Relaxed surfaces of Ti3ZnN (Cmcm)

Miller indices refer to the conventional cell with roughly a = 3.1 Å, b = 10.6 Å, c = 8.3 Å. A slab's termination, or an adsorbate's site, needn't be the most stable one. Unless it was free, the lattice is the bulk crystal's, which may come from another functional.

A (112) slab (10 N, 30 Ti and 10 Zn atoms), relaxed in r2SCAN with the first 20 atoms held:
50
Lattice="5.5323 0 0 1.6967 10.1699 0 0 0 26.1116" pbc="T T F"
Ti 3.827 6.405 10.85
Ti 4.289 3.432 10.858
Ti 5.927 8.385 11.043
Ti 6.389 5.413 11.051
Ti 5.541 0.892 11.452
Zn 1.747 2.933 11.56
N 4.684 5.057 12.151
N 5.532 10.142 12.151
Zn 2.088 7.18 12.741
Ti 3.827 9.221 12.85
Ti 3.441 1.728 13.258
Ti 2.978 4.7 13.25
Ti 5.079 6.681 13.444
Ti 5.541 3.708 13.452
Ti 6.389 9.358 13.852
Zn 0.899 1.229 13.961
N 3.836 3.352 14.551
N 4.684 8.437 14.551
Zn 1.24 5.475 15.142
Ti 2.978 7.516 15.25
N 5.272 3.443 7.65
N 6.343 8.385 7.658
Zn 2.056 0.365 8.067
Ti 3.779 2.409 8.087
Ti 5.098 5.132 8.488
Ti 4.68 8.053 8.453
Ti 6.743 10.031 8.581
Ti 1.742 7.105 8.701
Ti 0.829 2.593 8.986
Zn 2.566 4.605 9.15
N 4.683 1.668 9.722
N 5.552 6.771 9.752
Zn 2.925 8.902 10.314
Ti 2.981 0.748 10.448
Ti 2.105 2.995 15.637
Ti 2.563 -0.001 15.684
Ti 4.68 2.013 15.877
Ti 4.241 4.929 15.927
Ti 5.556 7.642 16.261
Zn 1.712 9.687 16.36
N 2.943 1.64 16.92
N 3.84 6.747 16.945
Ti 2.118 5.852 17.577
Zn 5.953 3.766 17.711
Ti 1.216 1.287 17.943
Ti 3.47 8.546 17.962
Ti 3.352 3.258 18.115
Ti 3.81 0.346 18.196
Ti 4.748 6.059 18.573
Zn 6.462 8.098 18.763

A (114) slab (14 N, 42 Ti and 14 Zn atoms), relaxed in r2SCAN with the first 28 atoms held:
70
Lattice="5.5323 0 0 -2.1389 14.4024 0 0 0 26.9954" pbc="T T F"
N 0 4.774 11.171
Ti 1.243 8.282 11.236
N 1.697 11.975 11.171
Ti -0.009 10.874 11.522
Zn 1.747 0.562 11.601
Ti 0.857 3.069 11.948
Ti 3.827 4.072 12.088
Zn 2.937 6.579 12.435
Ti 2.554 10.669 12.514
Ti 1.302 13.262 12.8
N 4.684 2.367 12.866
Ti 0.395 5.875 12.931
N 0.848 9.568 12.866
Ti -0.857 8.467 13.217
Zn -1.24 12.557 13.296
Ti 0.009 0.662 13.643
Ti 2.978 1.665 13.783
Zn 2.088 4.172 14.13
Ti 1.705 8.262 14.209
Ti 0.454 10.855 14.495
Ti -0.454 3.468 14.626
N 0 7.161 14.561
N 1.697 14.362 14.561
Ti 3.827 6.06 14.912
Zn 3.444 10.15 14.991
Ti 2.554 12.658 15.338
Ti -0.009 13.66 15.478
Zn 1.24 1.765 15.825
Zn -0.025 13.602 7.444
Ti 1.482 3.397 7.502
N -0.019 2.362 7.927
Ti 0.422 6.108 7.87
Ti 2.816 13.061 7.987
Ti 3.846 1.307 8.147
Zn 3.309 5.344 8.07
Ti 2.615 7.809 8.658
Ti 0.003 8.833 8.74
Zn -0.863 11.375 8.909
Ti 0.885 1.035 9.094
Ti -0.463 3.754 9.381
N 0.879 7.185 9.526
N 2.551 14.391 9.482
Ti 2.109 10.689 9.578
Zn 2.595 2.968 9.869
Ti 0.839 13.285 9.867
Ti 1.711 5.462 10.268
Ti -0.873 6.492 10.367
Zn 3.8 9 10.743
Ti 3.41 13.05 10.795
Ti 4.301 1.246 11.11
Ti 0.834 5.849 15.92
Ti -0.425 8.459 16.126
N 0.821 11.948 16.234
Ti 4.317 0.971 16.35
N 4.664 4.751 16.304
Ti 2.953 3.671 16.595
Zn 2.599 7.75 16.676
Ti 1.68 10.262 17.017
Ti -0.908 11.299 17.154
Ti 0.005 3.406 17.544
Zn -1.585 13.826 17.666
N 3.868 2.374 17.777
Ti 4.305 6.159 17.949
N -0.043 9.618 17.927
Ti 1.34 13.047 17.872
Ti 2.376 1.335 18.217
Zn 1.732 5.365 18.301
Ti 0.817 7.944 18.59
Ti 3.823 8.919 18.748
N -0.818 7.429 19.403
